Relaxed structures from a DFT study of Rh(CO) adsorbed on Rh(211)

They can include metastable forms and reference structures, such as a clean host or a free molecule. Learned potentials proposed many of the starting structures, and made any amorphous part.

A slab (CORh73), relaxed in rev-vdW-DF2 with the first 36 atoms held:
75
Lattice="10.4379 0 0 -2.0876 10.227 0 0 0 25" pbc="T T F"
Rh 9.394 0.852 6
Rh 7.307 2.557 6
Rh 5.219 4.261 6
Rh 3.131 5.966 6
Rh 1.044 7.67 6
Rh -1.044 9.375 6
Rh 3.479 0 6.778
Rh 1.392 1.704 6.778
Rh -0.696 3.409 6.778
Rh 7.654 5.114 6.778
Rh 5.567 6.818 6.778
Rh 3.479 8.523 6.778
Rh 5.915 0.852 7.556
Rh 3.827 2.557 7.556
Rh 1.74 4.261 7.556
Rh -0.348 5.966 7.556
Rh 8.002 7.67 7.556
Rh 5.915 9.375 7.556
Rh 0 0 8.334
Rh 8.35 1.704 8.334
Rh 6.263 3.409 8.334
Rh 4.175 5.114 8.334
Rh 2.088 6.818 8.334
Rh 0 8.523 8.334
Rh 2.436 0.852 9.112
Rh 0.348 2.557 9.112
Rh 8.698 4.261 9.112
Rh 6.611 5.966 9.112
Rh 4.523 7.67 9.112
Rh 2.436 9.375 9.112
Rh 6.959 0 9.89
Rh 4.871 1.704 9.89
Rh 2.783 3.409 9.89
Rh 0.696 5.114 9.89
Rh -1.392 6.818 9.89
Rh 6.959 8.523 9.89
Rh 9.389 0.835 10.663
Rh 7.294 2.546 10.652
Rh 5.212 4.252 10.655
Rh 3.123 5.952 10.652
Rh 1.028 7.662 10.663
Rh -1.054 9.363 10.651
Rh 1.378 1.674 11.414
Rh 9.726 3.385 11.401
Rh 7.635 5.09 11.397
Rh 5.547 6.794 11.397
Rh 3.459 8.502 11.402
Rh 1.366 10.207 11.413
Rh 5.908 0.854 12.173
Rh 3.809 2.534 12.195
Rh 1.742 4.255 12.173
Rh -0.351 5.962 12.175
Rh 7.995 7.662 12.175
Rh 5.911 9.371 12.175
Rh 10.406 0.025 13.018
Rh 8.347 1.705 13.026
Rh 6.265 3.411 13.039
Rh 4.177 5.116 13.039
Rh 2.089 6.815 13.026
Rh 0.03 8.496 13.018
Rh 0.335 2.579 13.705
Rh 8.688 4.252 13.695
Rh 6.603 5.957 13.697
Rh 4.516 7.659 13.696
Rh 2.459 9.367 13.705
Rh 2.44 0.86 13.904
Rh 4.897 1.682 14.418
Rh 2.756 3.43 14.418
Rh 0.658 5.09 14.417
Rh 9.019 6.769 14.437
Rh 6.917 8.487 14.438
Rh 4.856 10.185 14.416
Rh -1.12 9.28 15.155
C 2.156 0.514 15.85
O 2.473 0.906 16.916

A slab (CORh73), relaxed in rev-vdW-DF2 with the first 36 atoms held:
75
Lattice="10.4379 0 0 -2.0876 10.227 0 0 0 25" pbc="T T F"
Rh 9.394 0.852 6
Rh 7.307 2.557 6
Rh 5.219 4.261 6
Rh 3.131 5.966 6
Rh 1.044 7.67 6
Rh -1.044 9.375 6
Rh 3.479 0 6.778
Rh 1.392 1.704 6.778
Rh -0.696 3.409 6.778
Rh 7.654 5.114 6.778
Rh 5.567 6.818 6.778
Rh 3.479 8.523 6.778
Rh 5.915 0.852 7.556
Rh 3.827 2.557 7.556
Rh 1.74 4.261 7.556
Rh -0.348 5.966 7.556
Rh 8.002 7.67 7.556
Rh 5.915 9.375 7.556
Rh 0 0 8.334
Rh 8.35 1.704 8.334
Rh 6.263 3.409 8.334
Rh 4.175 5.114 8.334
Rh 2.088 6.818 8.334
Rh 0 8.523 8.334
Rh 2.436 0.852 9.112
Rh 0.348 2.557 9.112
Rh 8.698 4.261 9.112
Rh 6.611 5.966 9.112
Rh 4.523 7.67 9.112
Rh 2.436 9.375 9.112
Rh 6.959 0 9.89
Rh 4.871 1.704 9.89
Rh 2.783 3.409 9.89
Rh 0.696 5.114 9.89
Rh -1.392 6.818 9.89
Rh 6.959 8.523 9.89
Rh 1.022 7.665 10.629
Rh 9.387 0.842 10.654
Rh 7.298 2.541 10.656
Rh 5.204 4.246 10.663
Rh 3.118 5.953 10.652
Rh -1.058 9.362 10.658
Rh 1.373 1.683 11.398
Rh 9.725 3.387 11.4
Rh 7.637 5.089 11.401
Rh 5.548 6.796 11.399
Rh 3.458 8.493 11.406
Rh 1.371 10.203 11.403
Rh 5.915 0.844 12.179
Rh 3.823 2.552 12.183
Rh 1.735 4.258 12.175
Rh -0.342 5.96 12.182
Rh 8.002 7.668 12.18
Rh 5.912 9.368 12.178
Rh 0.003 -0.001 13.043
Rh 8.354 1.699 13.044
Rh 6.267 3.398 13.032
Rh 4.209 5.102 13.014
Rh 2.077 6.834 13.026
Rh 0.002 8.509 13.024
Rh 2.43 0.848 13.697
Rh 0.346 2.546 13.699
Rh 8.691 4.247 13.7
Rh 6.624 5.954 13.704
Rh 4.518 7.658 13.746
Rh 2.42 9.37 13.71
Rh 4.842 1.66 14.418
Rh 2.757 3.369 14.441
Rh 0.668 5.082 14.439
Rh 9.019 6.773 14.417
Rh 6.931 8.478 14.415
Rh 4.833 10.182 14.414
Rh 3.106 5.881 15.209
C 4.053 5.186 16.64
O 4.681 4.741 17.504

A slab (CORh73), relaxed in rev-vdW-DF2 with the first 36 atoms held:
75
Lattice="10.4379 0 0 -2.0876 10.227 0 0 0 25" pbc="T T F"
Rh 9.394 0.852 6
Rh 7.307 2.557 6
Rh 5.219 4.261 6
Rh 3.131 5.966 6
Rh 1.044 7.67 6
Rh -1.044 9.375 6
Rh 3.479 0 6.778
Rh 1.392 1.704 6.778
Rh -0.696 3.409 6.778
Rh 7.654 5.114 6.778
Rh 5.567 6.818 6.778
Rh 3.479 8.523 6.778
Rh 5.915 0.852 7.556
Rh 3.827 2.557 7.556
Rh 1.74 4.261 7.556
Rh -0.348 5.966 7.556
Rh 8.002 7.67 7.556
Rh 5.915 9.375 7.556
Rh 0 0 8.334
Rh 8.35 1.704 8.334
Rh 6.263 3.409 8.334
Rh 4.175 5.114 8.334
Rh 2.088 6.818 8.334
Rh 0 8.523 8.334
Rh 2.436 0.852 9.112
Rh 0.348 2.557 9.112
Rh 8.698 4.261 9.112
Rh 6.611 5.966 9.112
Rh 4.523 7.67 9.112
Rh 2.436 9.375 9.112
Rh 6.959 0 9.89
Rh 4.871 1.704 9.89
Rh 2.783 3.409 9.89
Rh 0.696 5.114 9.89
Rh -1.392 6.818 9.89
Rh 6.959 8.523 9.89
Rh -1.056 9.359 10.648
Rh 9.385 0.836 10.659
Rh 7.294 2.545 10.653
Rh 5.213 4.254 10.652
Rh 3.122 5.951 10.653
Rh 1.03 7.658 10.659
Rh 1.374 1.681 11.404
Rh 9.721 3.387 11.406
Rh 7.638 5.093 11.4
Rh 5.55 6.798 11.4
Rh 3.462 8.498 11.406
Rh 1.372 10.205 11.404
Rh 5.911 0.851 12.18
Rh 3.83 2.561 12.171
Rh 1.739 4.257 12.18
Rh -0.349 5.964 12.173
Rh 7.997 7.664 12.185
Rh 5.913 9.373 12.173
Rh 10.419 0.023 13.016
Rh 8.345 1.695 13.024
Rh 6.265 3.407 13.041
Rh 4.173 5.115 13.041
Rh 2.079 6.811 13.024
Rh 0.026 8.508 13.015
Rh 2.436 0.853 13.743
Rh 0.334 2.562 13.712
Rh 8.69 4.264 13.698
Rh 6.585 5.935 13.695
Rh 4.527 7.663 13.698
Rh 2.443 9.362 13.712
Rh 4.838 1.658 14.413
Rh 2.745 3.367 14.413
Rh 0.664 5.076 14.419
Rh 4.84 10.188 14.419
Rh 9.01 6.764 14.502
Rh 6.913 8.477 14.501
Rh -1.074 9.338 15.159
C 8.212 7.924 16.075
O 7.986 7.649 17.21

A slab (CORh73), relaxed in rev-vdW-DF2 with the first 36 atoms held:
75
Lattice="10.4379 0 0 -2.0876 10.227 0 0 0 25" pbc="T T F"
Rh 9.394 0.852 6
Rh 7.307 2.557 6
Rh 5.219 4.261 6
Rh 3.131 5.966 6
Rh 1.044 7.67 6
Rh -1.044 9.375 6
Rh 3.479 0 6.778
Rh 1.392 1.704 6.778
Rh -0.696 3.409 6.778
Rh 7.654 5.114 6.778
Rh 5.567 6.818 6.778
Rh 3.479 8.523 6.778
Rh 5.915 0.852 7.556
Rh 3.827 2.557 7.556
Rh 1.74 4.261 7.556
Rh -0.348 5.966 7.556
Rh 8.002 7.67 7.556
Rh 5.915 9.375 7.556
Rh 0 0 8.334
Rh 8.35 1.704 8.334
Rh 6.263 3.409 8.334
Rh 4.175 5.114 8.334
Rh 2.088 6.818 8.334
Rh 0 8.523 8.334
Rh 2.436 0.852 9.112
Rh 0.348 2.557 9.112
Rh 8.698 4.261 9.112
Rh 6.611 5.966 9.112
Rh 4.523 7.67 9.112
Rh 2.436 9.375 9.112
Rh 6.959 0 9.89
Rh 4.871 1.704 9.89
Rh 2.783 3.409 9.89
Rh 0.696 5.114 9.89
Rh -1.392 6.818 9.89
Rh 6.959 8.523 9.89
Rh 7.294 2.543 10.646
Rh 5.203 4.253 10.645
Rh 9.379 0.837 10.662
Rh 3.116 5.956 10.658
Rh 1.037 7.662 10.653
Rh -1.054 9.361 10.653
Rh 1.375 1.68 11.407
Rh 9.723 3.386 11.404
Rh 7.637 5.092 11.401
Rh 5.547 6.797 11.406
Rh 3.462 8.503 11.402
Rh 1.375 10.205 11.403
Rh 5.914 0.848 12.177
Rh 3.83 2.552 12.184
Rh 1.734 4.261 12.181
Rh -0.347 5.961 12.177
Rh 8.002 7.666 12.182
Rh 5.914 9.373 12.182
Rh 8.367 1.697 13.009
Rh 6.24 3.432 12.984
Rh 4.168 5.11 13.029
Rh 2.087 6.822 13.046
Rh -0.004 8.524 13.042
Rh 8.346 10.221 13.026
Rh 2.443 0.845 13.702
Rh 0.353 2.545 13.711
Rh 8.683 4.248 13.747
Rh 6.599 5.956 13.707
Rh 4.514 7.672 13.698
Rh 2.42 9.368 13.705
Rh 4.855 1.702 14.433
Rh 2.75 3.37 14.418
Rh 0.662 5.067 14.418
Rh 9.009 6.768 14.413
Rh 6.939 8.467 14.422
Rh 4.853 10.15 14.517
Rh 7.299 2.488 15.204
C 7.424 0.795 16.238
O 7.727 0.518 17.343

A slab (CORh73), relaxed in rev-vdW-DF2 with the first 36 atoms held:
75
Lattice="10.4379 0 0 -2.0876 10.227 0 0 0 25" pbc="T T F"
Rh 9.394 0.852 6
Rh 7.307 2.557 6
Rh 5.219 4.261 6
Rh 3.131 5.966 6
Rh 1.044 7.67 6
Rh -1.044 9.375 6
Rh 3.479 0 6.778
Rh 1.392 1.704 6.778
Rh -0.696 3.409 6.778
Rh 7.654 5.114 6.778
Rh 5.567 6.818 6.778
Rh 3.479 8.523 6.778
Rh 5.915 0.852 7.556
Rh 3.827 2.557 7.556
Rh 1.74 4.261 7.556
Rh -0.348 5.966 7.556
Rh 8.002 7.67 7.556
Rh 5.915 9.375 7.556
Rh 0 0 8.334
Rh 8.35 1.704 8.334
Rh 6.263 3.409 8.334
Rh 4.175 5.114 8.334
Rh 2.088 6.818 8.334
Rh 0 8.523 8.334
Rh 2.436 0.852 9.112
Rh 0.348 2.557 9.112
Rh 8.698 4.261 9.112
Rh 6.611 5.966 9.112
Rh 4.523 7.67 9.112
Rh 2.436 9.375 9.112
Rh 6.959 0 9.89
Rh 4.871 1.704 9.89
Rh 2.783 3.409 9.89
Rh 0.696 5.114 9.89
Rh -1.392 6.818 9.89
Rh 6.959 8.523 9.89
Rh 5.214 4.244 10.646
Rh 3.12 5.951 10.646
Rh 9.388 0.844 10.653
Rh 7.3 2.539 10.658
Rh 1.032 7.653 10.662
Rh -1.056 9.362 10.653
Rh 1.373 1.684 11.403
Rh 9.727 3.388 11.402
Rh 7.638 5.09 11.406
Rh 5.549 6.797 11.4
Rh 3.461 8.5 11.404
Rh 1.371 10.206 11.407
Rh 5.916 0.846 12.18
Rh 3.822 2.558 12.184
Rh 1.735 4.26 12.177
Rh -0.35 5.964 12.182
Rh 7.999 7.669 12.182
Rh 5.91 9.375 12.177
Rh 8.355 1.705 13.046
Rh 6.261 3.401 13.029
Rh 4.202 5.096 12.984
Rh 2.077 6.833 13.009
Rh -0.005 8.517 13.026
Rh -2.086 10.223 13.041
Rh 2.427 0.858 13.702
Rh 0.344 2.54 13.706
Rh 8.702 4.252 13.699
Rh 6.603 5.952 13.707
Rh 4.513 7.653 13.747
Rh 2.422 9.377 13.711
Rh 4.84 1.664 14.418
Rh 2.785 3.392 14.433
Rh 8.996 6.787 14.422
Rh 6.916 8.476 14.413
Rh 4.832 10.185 14.418
Rh 0.624 5.082 14.517
Rh 3.068 5.943 15.204
C 1.383 5.73 16.237
O 1.055 5.977 17.341
